Relaxed structures from a DFT study of AlH2Cp adsorbed on Al/Ni-terminated NiAl(110)

They can include metastable forms and reference structures, such as a clean host or a free molecule. Learned potentials proposed many of the starting structures, and made any amorphous part.

A slab (Al33C5H7Ni32), relaxed in rev-vdW-DF2 with the first 32 atoms held:
77
Lattice="9.9787 0 0 -3.3262 9.408 0 0 0 25" pbc="T T F"
Ni 0 0 6
Al 2.495 0 6
Ni 4.989 0 6
Al 7.484 0 6
Al -0.832 2.352 6
Ni 1.663 2.352 6
Al 4.158 2.352 6
Ni 6.652 2.352 6
Ni -1.663 4.704 6
Al 0.832 4.704 6
Ni 3.326 4.704 6
Al 5.821 4.704 6
Al -2.495 7.056 6
Ni 0 7.056 6
Al 2.495 7.056 6
Ni 4.989 7.056 6
Al 0.832 1.176 8.037
Ni 3.326 1.176 8.037
Al 5.821 1.176 8.037
Ni 8.316 1.176 8.037
Ni 0 3.528 8.037
Al 2.495 3.528 8.037
Ni 4.989 3.528 8.037
Al 7.484 3.528 8.037
Al -0.832 5.88 8.037
Ni 1.663 5.88 8.037
Al 4.158 5.88 8.037
Ni 6.653 5.88 8.037
Ni -1.663 8.232 8.037
Al 0.832 8.232 8.037
Ni 3.326 8.232 8.037
Al 5.821 8.232 8.037
Ni 6.644 2.35 10.027
Ni -1.661 4.706 10.03
Al 0.837 4.71 10.031
Ni 3.335 4.692 10.049
Ni -0.003 7.067 10.039
Ni 4.993 7.052 10.034
Al 4.154 9.393 10.03
Ni 0.02 0.002 10.082
Al 2.499 0.011 10.057
Ni 4.963 0.015 10.068
Ni 1.66 2.329 10.104
Al 4.154 2.355 10.054
Al 9.136 2.356 10.056
Al 5.832 4.709 10.055
Al 2.505 7.052 10.051
Al 7.483 7.051 10.066
Ni 8.268 1.135 11.944
Ni 0.009 3.583 11.947
Ni 5.031 3.543 11.967
Ni 1.679 5.863 11.977
Ni 6.662 5.866 11.997
Ni -1.598 8.24 12.001
Ni 3.357 8.212 11.979
Ni 3.379 1.158 12.076
Al 5.86 1.154 12.129
Al 2.486 3.541 12.141
Al 0.889 8.185 12.13
Al 0.718 1.224 12.215
Al 7.501 3.517 12.158
Al -0.828 5.884 12.154
Al 4.173 5.872 12.175
Al 5.846 8.208 12.165
H 3.285 2.161 13.273
H 0.912 1.187 13.917
Al 2.32 0.021 14.02
H 0.904 7.117 15.181
H 5.021 0.261 15.497
C 0.279 7.942 15.517
H -1.742 6.989 15.69
C 0.693 9.284 15.674
C -1.116 7.874 15.774
C 2.882 0.657 16.04
C -1.569 9.178 16.119
H 2.872 1.724 16.249
H 0.74 0.052 16.381

A slab (Al33C5H7Ni32), relaxed in rev-vdW-DF2 with the first 32 atoms held:
77
Lattice="9.9787 0 0 -3.3262 9.408 0 0 0 25" pbc="T T F"
Ni 0 0 6
Al 2.495 0 6
Ni 4.989 0 6
Al 7.484 0 6
Al -0.832 2.352 6
Ni 1.663 2.352 6
Al 4.158 2.352 6
Ni 6.652 2.352 6
Ni -1.663 4.704 6
Al 0.832 4.704 6
Ni 3.326 4.704 6
Al 5.821 4.704 6
Al -2.495 7.056 6
Ni 0 7.056 6
Al 2.495 7.056 6
Ni 4.989 7.056 6
Al 0.832 1.176 8.037
Ni 3.326 1.176 8.037
Al 5.821 1.176 8.037
Ni 8.316 1.176 8.037
Ni 0 3.528 8.037
Al 2.495 3.528 8.037
Ni 4.989 3.528 8.037
Al 7.484 3.528 8.037
Al -0.832 5.88 8.037
Ni 1.663 5.88 8.037
Al 4.158 5.88 8.037
Ni 6.653 5.88 8.037
Ni -1.663 8.232 8.037
Al 0.832 8.232 8.037
Ni 3.326 8.232 8.037
Al 5.821 8.232 8.037
Al 7.481 0.003 10.049
Al -0.83 2.352 10.039
Ni -1.66 4.71 10.031
Al 0.836 4.701 10.049
Ni -0.005 7.05 10.028
Al -2.494 7.056 10.042
Al 2.495 7.056 10.039
Ni 4.994 7.06 10.032
Ni 6.649 9.401 10.028
Al 2.498 0.003 10.076
Ni 4.964 0.013 10.067
Ni 1.686 2.332 10.065
Al 4.161 2.354 10.107
Ni 6.637 2.372 10.062
Ni 3.35 4.694 10.059
Al 5.817 4.697 10.085
Ni 8.335 1.181 11.974
Ni -0.016 3.523 11.974
Ni 1.664 5.897 11.974
Ni 6.683 5.921 11.968
Ni -1.686 8.199 11.968
Ni 3.329 8.212 11.974
Al 5.893 1.129 12.096
Al 0.8 1.171 12.138
Al 7.517 3.532 12.139
Al 2.43 3.578 12.093
Al 4.153 5.906 12.139
Al 0.84 8.196 12.137
Ni 3.301 1.128 12.164
Ni 5.021 3.558 12.196
Al -0.823 5.877 12.178
Al 5.817 8.237 12.178
H 3.117 0.78 13.653
H 5.256 3.82 13.693
Al 4.108 2.331 14.014
C 4.689 2.073 16.041
H 1.334 2.37 16.04
C 3.495 2.915 15.969
H 3.485 4.004 16.013
C 2.374 2.054 16.108
C 4.237 0.736 16.225
H 5.71 2.434 16.16
C 2.833 0.734 16.266
H -1.123 9.257 16.325
H 1.557 9.269 16.268

A slab (Al33C5H7Ni32), relaxed in rev-vdW-DF2 with the first 32 atoms held:
77
Lattice="9.9787 0 0 -3.3262 9.408 0 0 0 25" pbc="T T F"
Ni 0 0 6
Al 2.495 0 6
Ni 4.989 0 6
Al 7.484 0 6
Al -0.832 2.352 6
Ni 1.663 2.352 6
Al 4.158 2.352 6
Ni 6.652 2.352 6
Ni -1.663 4.704 6
Al 0.832 4.704 6
Ni 3.326 4.704 6
Al 5.821 4.704 6
Al -2.495 7.056 6
Ni 0 7.056 6
Al 2.495 7.056 6
Ni 4.989 7.056 6
Al 0.832 1.176 8.037
Ni 3.326 1.176 8.037
Al 5.821 1.176 8.037
Ni 8.316 1.176 8.037
Ni 0 3.528 8.037
Al 2.495 3.528 8.037
Ni 4.989 3.528 8.037
Al 7.484 3.528 8.037
Al -0.832 5.88 8.037
Ni 1.663 5.88 8.037
Al 4.158 5.88 8.037
Ni 6.653 5.88 8.037
Ni -1.663 8.232 8.037
Al 0.832 8.232 8.037
Ni 3.326 8.232 8.037
Al 5.821 8.232 8.037
Al 2.491 0.008 10.031
Ni 9.972 -0.001 10.032
Al 4.176 2.343 10.048
Ni 6.666 2.343 10.039
Ni 1.665 2.365 10.041
Ni 3.324 4.716 10.048
Al 5.839 4.686 10.034
Ni 4.973 7.048 10.039
Al 2.493 7.054 10.03
Ni 1.664 9.388 10.043
Al -0.83 2.347 10.07
Ni -1.624 4.718 10.092
Al 0.849 4.713 10.051
Ni 0.005 7.032 10.105
Al 7.473 7.061 10.056
Al 4.153 9.393 10.083
Ni 3.339 1.171 11.971
Ni 8.318 1.156 11.997
Ni 0.084 3.547 12.001
Ni 5.039 3.497 11.977
Ni 6.63 5.849 11.952
Ni 1.731 5.856 12.05
Ni 3.288 8.15 12.031
Ni -1.675 8.289 11.954
Al 2.568 3.49 12.12
Al 4.225 5.826 12.127
Al 0.786 8.27 12.126
Al 0.829 1.185 12.152
Al 5.838 1.153 12.164
Al 7.527 3.507 12.166
Al -0.914 5.946 12.237
Al 5.814 8.22 12.159
H 2.248 7.164 12.973
H -0.746 5.875 13.943
Al 0.667 4.705 14.024
H 1.947 2.121 15.286
H 3.534 4.284 15.258
C 1.654 3.129 15.572
C 2.488 4.265 15.554
C 0.337 3.544 15.93
C 1.7 5.405 15.901
H -0.536 2.903 16.02
H 2.05 6.432 15.97
C 0.374 4.951 16.173
H -0.466 5.57 16.477

A slab (Al33C5H7Ni32), relaxed in rev-vdW-DF2 with the first 32 atoms held:
77
Lattice="9.9787 0 0 -3.3262 9.408 0 0 0 25" pbc="T T F"
Ni 0 0 6
Al 2.495 0 6
Ni 4.989 0 6
Al 7.484 0 6
Al -0.832 2.352 6
Ni 1.663 2.352 6
Al 4.158 2.352 6
Ni 6.652 2.352 6
Ni -1.663 4.704 6
Al 0.832 4.704 6
Ni 3.326 4.704 6
Al 5.821 4.704 6
Al -2.495 7.056 6
Ni 0 7.056 6
Al 2.495 7.056 6
Ni 4.989 7.056 6
Al 0.832 1.176 8.037
Ni 3.326 1.176 8.037
Al 5.821 1.176 8.037
Ni 8.316 1.176 8.037
Ni 0 3.528 8.037
Al 2.495 3.528 8.037
Ni 4.989 3.528 8.037
Al 7.484 3.528 8.037
Al -0.832 5.88 8.037
Ni 1.663 5.88 8.037
Al 4.158 5.88 8.037
Ni 6.653 5.88 8.037
Ni -1.663 8.232 8.037
Al 0.832 8.232 8.037
Ni 3.326 8.232 8.037
Al 5.821 8.232 8.037
Al 7.486 0.001 10.038
Ni 9.974 0.005 10.03
Ni 1.665 2.344 10.033
Al 9.146 2.35 10.047
Ni -1.663 4.712 10.034
Al 0.84 4.698 10.043
Al -2.481 7.077 10.041
Ni 0.002 7.053 10.026
Ni 1.652 9.395 10.014
Al 4.156 2.351 10.072
Ni 6.636 2.359 10.065
Ni 3.369 4.715 10.109
Al 5.823 4.694 10.085
Ni 4.997 7.046 10.062
Al 2.495 7.051 10.053
Al -0.835 9.401 10.056
Ni 6.706 5.948 11.934
Ni 3.315 1.126 11.98
Ni 8.319 1.167 11.968
Ni 0.002 3.522 11.978
Ni 1.639 5.872 11.956
Ni -1.652 8.24 11.997
Ni 3.332 8.245 11.956
Al 5.828 1.108 12.113
Al 2.466 3.507 12.108
Ni 5.029 3.454 12.117
Al 7.537 3.519 12.119
Al 0.828 1.169 12.165
Al -0.824 5.883 12.171
Al 4.139 5.943 12.24
Al 0.837 8.214 12.169
Al 5.834 8.251 12.167
H 5.967 3.718 13.35
H 4.236 5.722 13.98
Al 4.218 3.976 14.252
H 2.926 1.441 15.275
H 5.572 1.687 15.675
C 3.431 2.319 15.671
C 4.823 2.451 15.872
H 1.758 3.807 15.871
C 2.817 3.576 15.959
C 5.089 3.791 16.292
C 3.841 4.479 16.37
H 6.066 4.212 16.516
H 3.703 5.523 16.639

A slab (Al33C5H7Ni32), relaxed in rev-vdW-DF2 with the first 32 atoms held:
77
Lattice="9.9787 0 0 -3.3262 9.408 0 0 0 25" pbc="T T F"
Ni 0 0 6
Al 2.495 0 6
Ni 4.989 0 6
Al 7.484 0 6
Al -0.832 2.352 6
Ni 1.663 2.352 6
Al 4.158 2.352 6
Ni 6.652 2.352 6
Ni -1.663 4.704 6
Al 0.832 4.704 6
Ni 3.326 4.704 6
Al 5.821 4.704 6
Al -2.495 7.056 6
Ni 0 7.056 6
Al 2.495 7.056 6
Ni 4.989 7.056 6
Al 0.832 1.176 8.037
Ni 3.326 1.176 8.037
Al 5.821 1.176 8.037
Ni 8.316 1.176 8.037
Ni 0 3.528 8.037
Al 2.495 3.528 8.037
Ni 4.989 3.528 8.037
Al 7.484 3.528 8.037
Al -0.832 5.88 8.037
Ni 1.663 5.88 8.037
Al 4.158 5.88 8.037
Ni 6.653 5.88 8.037
Ni -1.663 8.232 8.037
Al 0.832 8.232 8.037
Ni 3.326 8.232 8.037
Al 5.821 8.232 8.037
Ni 4.997 0.001 10.026
Al 4.162 2.366 10.03
Ni -1.661 4.694 10.037
Ni 3.322 4.707 10.033
Ni -0.003 7.054 10.029
Ni 4.98 7.067 10.049
Al 7.478 7.051 10.032
Ni 0.003 0.025 10.105
Ni 6.678 2.337 10.068
Al 9.143 2.342 10.057
Ni 1.643 2.35 10.082
Al 0.832 4.709 10.066
Al 5.811 4.708 10.052
Al 2.483 7.05 10.053
Al -0.821 9.405 10.057
Al 4.162 9.406 10.057
Ni 3.375 1.217 11.945
Ni -1.674 8.178 11.947
Ni -0.065 3.522 12.002
Ni 4.959 3.546 11.979
Ni 1.653 5.894 11.997
Ni 6.636 5.899 11.978
Ni 3.281 8.212 11.963
Al 5.785 1.194 12.129
Ni 8.269 1.197 12.079
Al 7.426 3.577 12.127
Al 5.825 8.222 12.143
Al 0.946 1.13 12.216
Al 2.471 3.553 12.164
Al -0.835 5.877 12.152
Al 4.143 5.887 12.176
Al 0.813 8.243 12.159
H 8.408 0.221 13.289
H 0.756 1.183 13.92
Al -0.662 2.325 14.026
H 8.06 4.956 15.237
H 6.505 2.771 15.325
C 8.377 3.963 15.548
C 7.56 2.813 15.59
C -0.272 3.581 15.885
H 0.595 4.236 15.92
C 8.372 1.701 15.961
H 8.041 0.672 16.079
C -0.278 2.183 16.175
H 0.579 1.586 16.476
